Relaxed structures from a DFT study of Mo(cyclo[CCHCHCHCH])Cp adsorbed on Mo(111)

They can include metastable forms and reference structures, such as a clean host or a free molecule. Learned potentials proposed many of the starting structures, and made any amorphous part.

A slab (C10H9Mo109), relaxed in rev-vdW-DF2 with the first 54 atoms held:
128
Lattice="13.3588 0 0 -6.6794 11.5691 0 0 0 27.5" pbc="T T F"
Mo 0 2.571 6
Mo 4.453 2.571 6
Mo 8.906 2.571 6
Mo -2.226 6.427 6
Mo 2.227 6.427 6
Mo 6.679 6.427 6
Mo -4.453 10.284 6
Mo 0 10.284 6
Mo 4.453 10.284 6
Mo 2.227 1.286 6.909
Mo 6.679 1.286 6.909
Mo 11.132 1.286 6.909
Mo 0 5.142 6.909
Mo 4.453 5.142 6.909
Mo 8.906 5.142 6.909
Mo -2.226 8.998 6.909
Mo 2.226 8.998 6.909
Mo 6.679 8.998 6.909
Mo 0 0 7.818
Mo 4.453 0 7.818
Mo 8.906 0 7.818
Mo -2.227 3.856 7.818
Mo 2.226 3.856 7.818
Mo 6.679 3.856 7.818
Mo -4.453 7.713 7.818
Mo 0 7.713 7.818
Mo 4.453 7.713 7.818
Mo 0 2.571 8.727
Mo 4.453 2.571 8.727
Mo 8.906 2.571 8.727
Mo -2.226 6.427 8.727
Mo 2.227 6.427 8.727
Mo 6.679 6.427 8.727
Mo -4.453 10.284 8.727
Mo 0 10.284 8.727
Mo 4.453 10.284 8.727
Mo 2.227 1.286 9.636
Mo 6.679 1.286 9.636
Mo 11.132 1.286 9.636
Mo 0 5.142 9.636
Mo 4.453 5.142 9.636
Mo 8.906 5.142 9.636
Mo -2.226 8.998 9.636
Mo 2.226 8.998 9.636
Mo 6.679 8.998 9.636
Mo 0 0 10.545
Mo 4.453 0 10.545
Mo 8.906 0 10.545
Mo -2.227 3.856 10.545
Mo 2.226 3.856 10.545
Mo 6.679 3.856 10.545
Mo -4.453 7.713 10.545
Mo 0 7.713 10.545
Mo 4.453 7.713 10.545
Mo -0.006 2.57 11.465
Mo 4.453 2.577 11.473
Mo 8.912 2.567 11.463
Mo -2.223 6.423 11.456
Mo 2.228 6.434 11.467
Mo 6.672 6.43 11.471
Mo -4.457 10.282 11.47
Mo 0.01 10.277 11.469
Mo 4.45 10.281 11.454
Mo 2.236 1.29 12.391
Mo 6.678 1.292 12.398
Mo 11.136 1.288 12.393
Mo -0.002 5.143 12.388
Mo 4.452 5.14 12.393
Mo 8.904 5.147 12.396
Mo -2.226 8.992 12.391
Mo 2.239 9 12.367
Mo 6.685 8.99 12.354
Mo 11.127 3.842 13.298
Mo 2.21 3.861 13.291
Mo 6.699 3.862 13.299
Mo 0.015 7.724 13.297
Mo 4.444 7.736 13.295
Mo 8.894 7.717 13.273
Mo -2.215 11.555 13.289
Mo 2.239 11.552 13.309
Mo 6.681 11.55 13.29
Mo 4.483 10.28 14.15
Mo -2.242 6.415 14.235
Mo 2.247 6.432 14.221
Mo 6.661 6.447 14.247
Mo -4.46 10.28 14.21
Mo 0.006 2.552 14.266
Mo 4.459 2.579 14.287
Mo 8.91 2.56 14.272
Mo 0.02 10.293 14.253
Mo 2.253 1.286 15.004
Mo 6.676 1.283 15.031
Mo 4.447 5.142 15.016
Mo -0.008 5.163 15.014
Mo 8.907 5.179 15.03
Mo -2.225 8.967 15.016
Mo 11.147 1.262 15.073
Mo 2.185 8.989 15.132
Mo 6.74 8.973 15.11
Mo 2.206 3.855 15.734
Mo 6.7 3.862 15.739
Mo -2.21 11.565 15.73
Mo 0.05 0.022 15.846
Mo 8.899 0.059 15.823
Mo 11.13 3.852 15.754
Mo -0.063 7.669 15.799
Mo -4.408 7.744 15.855
Mo 4.409 7.669 15.927
Mo 4.517 10.173 16.704
C 1.711 8.437 17.236
C 7.17 8.485 17.423
C 6.529 9.833 17.404
H 6.58 7.581 17.62
C 2.224 9.828 17.568
C 2.81 7.535 17.683
H 0.699 8.235 17.712
H 2.666 6.464 17.823
H 1.46 10.61 17.774
C -5.784 10.733 17.893
C -4.845 8.624 17.981
H 0.733 0.196 18.239
C -4.624 9.996 18.224
C 3.765 8.301 18.416
H -4.279 7.819 18.467
C 3.362 9.676 18.485
H -3.72 10.411 18.671
H 4.577 7.877 19.008
H 3.658 10.383 19.264

A slab (C10H9Mo109), relaxed in rev-vdW-DF2 with the first 54 atoms held:
128
Lattice="13.3588 0 0 -6.6794 11.5691 0 0 0 27.5" pbc="T T F"
Mo 0 2.571 6
Mo 4.453 2.571 6
Mo 8.906 2.571 6
Mo -2.226 6.427 6
Mo 2.227 6.427 6
Mo 6.679 6.427 6
Mo -4.453 10.284 6
Mo 0 10.284 6
Mo 4.453 10.284 6
Mo 2.227 1.286 6.909
Mo 6.679 1.286 6.909
Mo 11.132 1.286 6.909
Mo 0 5.142 6.909
Mo 4.453 5.142 6.909
Mo 8.906 5.142 6.909
Mo -2.226 8.998 6.909
Mo 2.226 8.998 6.909
Mo 6.679 8.998 6.909
Mo 0 0 7.818
Mo 4.453 0 7.818
Mo 8.906 0 7.818
Mo -2.227 3.856 7.818
Mo 2.226 3.856 7.818
Mo 6.679 3.856 7.818
Mo -4.453 7.713 7.818
Mo 0 7.713 7.818
Mo 4.453 7.713 7.818
Mo 0 2.571 8.727
Mo 4.453 2.571 8.727
Mo 8.906 2.571 8.727
Mo -2.226 6.427 8.727
Mo 2.227 6.427 8.727
Mo 6.679 6.427 8.727
Mo -4.453 10.284 8.727
Mo 0 10.284 8.727
Mo 4.453 10.284 8.727
Mo 2.227 1.286 9.636
Mo 6.679 1.286 9.636
Mo 11.132 1.286 9.636
Mo 0 5.142 9.636
Mo 4.453 5.142 9.636
Mo 8.906 5.142 9.636
Mo -2.226 8.998 9.636
Mo 2.226 8.998 9.636
Mo 6.679 8.998 9.636
Mo 0 0 10.545
Mo 4.453 0 10.545
Mo 8.906 0 10.545
Mo -2.227 3.856 10.545
Mo 2.226 3.856 10.545
Mo 6.679 3.856 10.545
Mo -4.453 7.713 10.545
Mo 0 7.713 10.545
Mo 4.453 7.713 10.545
Mo 0.012 2.573 11.469
Mo 4.452 2.576 11.462
Mo 8.897 2.573 11.465
Mo -2.226 6.424 11.47
Mo 2.232 6.422 11.466
Mo 6.669 6.42 11.468
Mo -4.458 10.287 11.472
Mo 0.002 10.287 11.468
Mo 4.453 10.286 11.451
Mo 2.223 1.278 12.396
Mo 6.681 1.28 12.398
Mo 11.137 1.294 12.387
Mo 0.004 5.14 12.395
Mo 4.454 5.13 12.371
Mo 8.906 5.143 12.396
Mo -2.228 8.982 12.402
Mo 2.232 9.002 12.385
Mo 6.677 8.997 12.391
Mo 0.005 0.012 13.287
Mo 8.898 0.011 13.288
Mo 11.138 3.843 13.299
Mo 2.262 3.865 13.31
Mo 6.649 3.857 13.309
Mo 0.012 7.722 13.287
Mo 4.453 7.706 13.287
Mo 8.895 7.714 13.292
Mo -2.226 11.555 13.287
Mo 4.438 2.514 14.161
Mo 2.228 6.416 14.213
Mo -4.413 10.3 14.245
Mo -0.022 10.297 14.236
Mo 4.453 10.302 14.234
Mo 0.043 2.601 14.273
Mo 8.892 2.586 14.259
Mo -2.221 6.397 14.269
Mo 6.671 6.423 14.254
Mo 11.137 1.298 15.006
Mo 8.914 5.143 15.024
Mo 0.001 5.157 15.018
Mo -2.225 8.956 15.014
Mo 2.248 9.007 15.01
Mo 6.663 9.01 15.014
Mo 2.219 1.257 15.064
Mo 6.679 1.283 15.064
Mo 4.45 5.217 15.137
Mo 8.937 0.01 15.742
Mo 13.325 0.003 15.741
Mo 11.14 3.836 15.747
Mo 0.022 7.698 15.723
Mo 8.87 7.688 15.728
Mo 6.69 3.833 15.816
Mo 4.449 7.828 15.802
Mo 2.262 3.822 15.949
Mo -2.219 11.5 16.024
Mo 4.417 2.641 16.771
C 4.23 5.928 17.242
C 5.18 4.83 17.643
C 2.898 5.404 17.622
H 2.023 6.047 17.707
H 4.511 6.931 17.704
H 6.236 5.098 17.837
H 2.211 0.255 18.034
C 4.368 0.923 18.024
H -3.487 9.306 17.987
H -0.797 9.451 18.029
C -2.902 10.226 17.975
C -1.479 10.301 18.005
C -3.413 11.553 18.016
C 5.567 0.105 18.066
H 6.586 0.481 18.137
C 3.061 4.176 18.34
C 4.475 3.904 18.524
H 2.27 3.7 18.922
H 4.906 3.376 19.373

A slab (C10H9Mo109), relaxed in rev-vdW-DF2 with the first 54 atoms held:
128
Lattice="13.3588 0 0 -6.6794 11.5691 0 0 0 27.5" pbc="T T F"
Mo 0 2.571 6
Mo 4.453 2.571 6
Mo 8.906 2.571 6
Mo -2.226 6.427 6
Mo 2.227 6.427 6
Mo 6.679 6.427 6
Mo -4.453 10.284 6
Mo 0 10.284 6
Mo 4.453 10.284 6
Mo 2.227 1.286 6.909
Mo 6.679 1.286 6.909
Mo 11.132 1.286 6.909
Mo 0 5.142 6.909
Mo 4.453 5.142 6.909
Mo 8.906 5.142 6.909
Mo -2.226 8.998 6.909
Mo 2.226 8.998 6.909
Mo 6.679 8.998 6.909
Mo 0 0 7.818
Mo 4.453 0 7.818
Mo 8.906 0 7.818
Mo -2.227 3.856 7.818
Mo 2.226 3.856 7.818
Mo 6.679 3.856 7.818
Mo -4.453 7.713 7.818
Mo 0 7.713 7.818
Mo 4.453 7.713 7.818
Mo 0 2.571 8.727
Mo 4.453 2.571 8.727
Mo 8.906 2.571 8.727
Mo -2.226 6.427 8.727
Mo 2.227 6.427 8.727
Mo 6.679 6.427 8.727
Mo -4.453 10.284 8.727
Mo 0 10.284 8.727
Mo 4.453 10.284 8.727
Mo 2.227 1.286 9.636
Mo 6.679 1.286 9.636
Mo 11.132 1.286 9.636
Mo 0 5.142 9.636
Mo 4.453 5.142 9.636
Mo 8.906 5.142 9.636
Mo -2.226 8.998 9.636
Mo 2.226 8.998 9.636
Mo 6.679 8.998 9.636
Mo 0 0 10.545
Mo 4.453 0 10.545
Mo 8.906 0 10.545
Mo -2.227 3.856 10.545
Mo 2.226 3.856 10.545
Mo 6.679 3.856 10.545
Mo -4.453 7.713 10.545
Mo 0 7.713 10.545
Mo 4.453 7.713 10.545
Mo -0.002 2.574 11.466
Mo 4.453 2.565 11.464
Mo 8.91 2.573 11.453
Mo -2.228 6.422 11.468
Mo 2.223 6.428 11.473
Mo 6.685 6.43 11.465
Mo -4.449 10.284 11.461
Mo 0.001 10.291 11.467
Mo 4.449 10.286 11.465
Mo 2.222 1.276 12.399
Mo 6.673 1.28 12.399
Mo 11.134 1.289 12.351
Mo 0.003 5.147 12.397
Mo 4.447 5.143 12.396
Mo 8.908 5.148 12.397
Mo -2.222 8.998 12.395
Mo 2.227 8.995 12.398
Mo 6.681 9.007 12.395
Mo 4.461 0.01 13.302
Mo 8.918 0.016 13.29
Mo 13.338 0.014 13.276
Mo 2.235 3.838 13.295
Mo 11.129 3.839 13.302
Mo 6.677 3.855 13.274
Mo -0.003 7.721 13.287
Mo 4.464 7.712 13.287
Mo 8.905 7.708 13.289
Mo 0.001 2.568 14.239
Mo 8.896 2.561 14.17
Mo 4.457 10.296 14.22
Mo 4.458 2.581 14.275
Mo -2.222 6.421 14.287
Mo 2.225 6.416 14.309
Mo 6.674 6.413 14.27
Mo -4.459 10.291 14.265
Mo 0.019 10.292 14.284
Mo 2.199 1.263 15.038
Mo 0.016 5.136 15.018
Mo 4.452 5.144 15.034
Mo 8.908 5.127 15.047
Mo -2.225 9.005 15.013
Mo 2.24 8.99 15.01
Mo 6.685 9.016 15.018
Mo 6.698 1.294 15.079
Mo 11.142 1.286 15.114
Mo 2.236 3.834 15.74
Mo -4.441 7.728 15.737
Mo -0.019 7.721 15.733
Mo 4.459 7.711 15.73
Mo -2.211 3.934 15.806
Mo 6.643 3.855 15.797
Mo 2.235 11.537 15.83
Mo 6.661 11.539 15.847
Mo -2.23 11.564 15.753
Mo 8.942 2.662 16.908
C 10.348 1.037 17.291
C 11.83 1.203 17.373
H -1.085 2.186 17.581
C 3.418 11.275 17.851
C 12.387 -0.001 17.989
H 8.191 5.519 18.007
H 6.209 3.666 18.174
C 4.639 10.681 18.241
H 2.44 10.9 18.192
C 7.286 3.481 18.319
C 8.319 4.479 18.301
H 6.682 11.514 18.49
H 4.737 9.705 18.718
C 9.511 3.895 18.835
C 7.838 2.292 18.921
H 10.457 4.41 18.99
H 7.293 1.374 19.119
C 9.192 2.57 19.254
H 9.881 1.878 19.73

A slab (C10H9Mo109), relaxed in rev-vdW-DF2 with the first 54 atoms held:
128
Lattice="13.3588 0 0 -6.6794 11.5691 0 0 0 27.5" pbc="T T F"
Mo 0 2.571 6
Mo 4.453 2.571 6
Mo 8.906 2.571 6
Mo -2.226 6.427 6
Mo 2.227 6.427 6
Mo 6.679 6.427 6
Mo -4.453 10.284 6
Mo 0 10.284 6
Mo 4.453 10.284 6
Mo 2.227 1.286 6.909
Mo 6.679 1.286 6.909
Mo 11.132 1.286 6.909
Mo 0 5.142 6.909
Mo 4.453 5.142 6.909
Mo 8.906 5.142 6.909
Mo -2.226 8.998 6.909
Mo 2.226 8.998 6.909
Mo 6.679 8.998 6.909
Mo 0 0 7.818
Mo 4.453 0 7.818
Mo 8.906 0 7.818
Mo -2.227 3.856 7.818
Mo 2.226 3.856 7.818
Mo 6.679 3.856 7.818
Mo -4.453 7.713 7.818
Mo 0 7.713 7.818
Mo 4.453 7.713 7.818
Mo 0 2.571 8.727
Mo 4.453 2.571 8.727
Mo 8.906 2.571 8.727
Mo -2.226 6.427 8.727
Mo 2.227 6.427 8.727
Mo 6.679 6.427 8.727
Mo -4.453 10.284 8.727
Mo 0 10.284 8.727
Mo 4.453 10.284 8.727
Mo 2.227 1.286 9.636
Mo 6.679 1.286 9.636
Mo 11.132 1.286 9.636
Mo 0 5.142 9.636
Mo 4.453 5.142 9.636
Mo 8.906 5.142 9.636
Mo -2.226 8.998 9.636
Mo 2.226 8.998 9.636
Mo 6.679 8.998 9.636
Mo 0 0 10.545
Mo 4.453 0 10.545
Mo 8.906 0 10.545
Mo -2.227 3.856 10.545
Mo 2.226 3.856 10.545
Mo 6.679 3.856 10.545
Mo -4.453 7.713 10.545
Mo 0 7.713 10.545
Mo 4.453 7.713 10.545
Mo -0.004 2.573 11.465
Mo 4.453 2.565 11.464
Mo 8.906 2.567 11.453
Mo -2.233 6.423 11.467
Mo 2.224 6.43 11.473
Mo 6.685 6.43 11.464
Mo -4.452 10.281 11.461
Mo 0.004 10.287 11.468
Mo 4.45 10.284 11.466
Mo 2.22 1.28 12.394
Mo 6.675 1.281 12.397
Mo 11.131 1.282 12.352
Mo 0.003 5.143 12.398
Mo 4.449 5.146 12.396
Mo 8.908 5.15 12.399
Mo -2.224 8.995 12.395
Mo 2.223 8.993 12.397
Mo 6.685 9.006 12.399
Mo 4.456 0.003 13.289
Mo 8.919 0.012 13.301
Mo 13.337 0.011 13.277
Mo 2.233 3.847 13.286
Mo 11.124 3.838 13.289
Mo 6.679 3.859 13.274
Mo -0.008 7.711 13.287
Mo 4.474 7.715 13.295
Mo 8.901 7.701 13.302
Mo -0.008 2.561 14.22
Mo 8.909 2.584 14.171
Mo 4.456 10.285 14.24
Mo 4.463 2.584 14.27
Mo -2.225 6.407 14.284
Mo 2.235 6.434 14.309
Mo 6.673 6.417 14.275
Mo -4.462 10.285 14.264
Mo 0.007 10.283 14.286
Mo 2.214 1.272 15.017
Mo 6.693 1.291 15.046
Mo 0.014 5.134 15.01
Mo 4.451 5.142 15.034
Mo -2.232 8.993 15.013
Mo 2.239 8.987 15.018
Mo 6.686 9.033 15.038
Mo 11.137 1.277 15.114
Mo 8.907 5.121 15.08
Mo 2.231 3.852 15.73
Mo -0.017 7.725 15.733
Mo 4.477 7.716 15.741
Mo -2.234 11.551 15.736
Mo 0.017 0.033 15.847
Mo -2.195 3.866 15.83
Mo 6.664 3.889 15.797
Mo -4.45 7.718 15.753
Mo 2.166 11.516 15.806
Mo 8.845 2.489 16.909
C 10.959 2.092 17.291
C 11.559 0.727 17.374
H 4.252 11.42 17.584
C -1.375 2.978 17.851
C -0.479 0.852 17.989
H 6.018 1.647 18.008
C -0.249 2.221 18.241
H -1.544 4.012 18.192
H 6.566 4.301 18.174
C 6.972 2.078 18.303
C 7.287 3.48 18.317
H 0.058 0.036 18.489
H 0.645 2.625 18.717
C 8.09 1.365 18.84
C 8.589 3.628 18.922
H 8.142 0.29 18.997
H 9.089 4.572 19.119
C 9.056 2.328 19.256
H 10.006 2.101 19.733
